Relaxed surfaces of CaV4O11 (C2/m)

Miller indices refer to the conventional cell with roughly a = 10.9 Å, b = 3.6 Å, c = 12.9 Å, beta = 106.4°. A slab's termination, or an adsorbate's site, needn't be the most stable one. Unless it was free, the lattice is the bulk crystal's, which may come from another functional.

A (100) slab (3 Ca, 33 O and 12 V atoms), relaxed in r2SCAN:
48
Lattice="3.6082 0 0 0 12.9044 0 0 0 31.5646" pbc="T T F"
O 0 1.911 7.548
O 1.804 5.178 8.533
V 0 1.951 9.118
O 1.804 2.369 9.536
O 0 0.333 9.719
V 1.804 4.31 9.834
O 0 3.798 9.966
Ca 1.804 12.143 10.554
O 0 10.647 10.991
O 1.804 5.409 11.256
O 0 7.382 11.855
O 1.804 8.846 11.885
V 0 9.362 12.079
V 1.804 6.886 12.185
O 1.804 0.049 12.671
O 0 3.651 13.121
O 0 9.946 13.591
O 1.804 6.528 13.718
V 1.804 0.507 14.233
O 0 1.005 14.437
V 0 2.971 14.534
O 1.804 2.439 14.725
O 1.804 12.056 15.209
O 0 4.218 15.782
Ca 0 10.671 15.782
O 1.804 9.285 16.356
O 1.804 5.998 16.839
V 0 5.466 17.03
O 0 7.432 17.128
V 1.804 7.93 17.332
O 1.804 1.909 17.847
O 0 11.395 17.974
O 0 4.786 18.443
O 1.804 8.388 18.894
V 1.804 1.55 19.38
V 0 11.979 19.486
O 0 1.055 19.71
O 1.804 12.495 19.68
O 1.804 3.028 20.309
O 0 10.695 20.574
Ca 1.804 9.198 21.01
O 0 4.639 21.599
V 1.804 4.127 21.73
O 0 8.104 21.846
O 1.804 6.068 22.029
V 0 6.486 22.447
O 1.804 3.259 23.032
O 0 6.526 24.016

A (20-1) slab (6 Ca, 66 O and 24 V atoms), relaxed in r2SCAN with the first 38 atoms held:
96
Lattice="7.2164 0 0 1.8041 12.8248 0 0 0 30.2724" pbc="T T F"
O 1.804 8.573 12.205
O 5.412 8.573 12.205
Ca 1.804 0.964 12.594
Ca 5.412 0.964 12.594
O 3.608 6.181 12.983
O 7.216 6.181 12.983
O 1.804 2.983 13.723
O 5.412 2.983 13.723
O 3.608 0.196 13.882
O 7.216 0.196 13.882
V 3.608 6.189 14.552
V 7.216 6.189 14.552
O 1.804 5.793 14.971
O 5.412 5.793 14.971
O 3.608 11.375 15.025
O 7.216 11.375 15.025
V 1.804 3.796 15.123
V 5.412 3.796 15.123
O 3.608 7.859 15.136
O 7.216 7.859 15.136
V 1.804 11.921 15.149
V 5.412 11.921 15.149
O 3.608 4.342 15.247
O 7.216 4.342 15.247
O 1.804 9.924 15.302
O 5.412 9.924 15.302
V 3.608 9.528 15.721
V 7.216 9.528 15.721
O 1.804 2.696 16.39
O 5.412 2.696 16.39
O 1.804 12.734 16.549
O 5.412 12.734 16.549
O 3.608 9.537 17.289
O 7.216 9.537 17.289
Ca 3.608 1.928 17.678
Ca 7.216 1.928 17.678
O 1.804 7.145 18.067
O 5.412 7.145 18.067
Ca 7.217 0.112 7.805
O 1.756 5.256 7.885
O 5.46 5.267 7.889
O 3.505 11.765 8.467
O 7.32 11.764 8.466
O 7.219 2.111 8.606
O 3.606 1.98 8.709
V 1.808 5.242 9.453
V 5.409 5.242 9.457
O 3.608 4.852 9.823
O 7.217 4.869 9.918
O 1.804 10.373 9.947
O 5.413 10.392 9.897
V 3.618 10.935 9.903
V 7.207 10.935 9.902
V 3.608 2.832 10.05
O 1.809 6.911 10.028
O 5.407 6.908 10.046
V 7.217 2.894 10.055
O 1.792 3.411 10.165
O 5.425 3.41 10.161
O 3.613 8.947 10.2
O 7.212 8.944 10.199
V 1.804 8.573 10.639
V 5.412 8.571 10.637
O 7.234 11.977 11.149
O 3.591 11.977 11.151
O 7.216 1.783 11.302
O 3.608 1.782 11.37
O 5.412 1.111 18.903
O 1.804 1.11 18.97
O 3.591 3.74 19.123
O 7.233 3.741 19.121
V 1.804 7.145 19.633
V 5.413 7.146 19.635
O 3.613 6.773 20.073
O 7.212 6.77 20.072
O 1.816 12.306 20.107
O 5.4 12.307 20.111
V 5.413 0.06 20.223
O 1.799 8.806 20.245
O 5.418 8.809 20.226
V 3.607 12.823 20.218
O 1.804 5.344 20.325
V 3.617 4.783 20.37
V 7.207 4.782 20.369
O 5.412 5.325 20.375
O 3.608 10.848 20.354
O 7.216 10.865 20.449
V 1.801 10.475 20.819
V 5.415 10.475 20.815
O 5.414 0.912 21.563
O 1.802 0.782 21.666
O 3.505 3.953 21.807
O 7.32 3.952 21.805
O 1.852 10.461 22.387
O 5.364 10.45 22.383
Ca 1.804 2.78 22.467
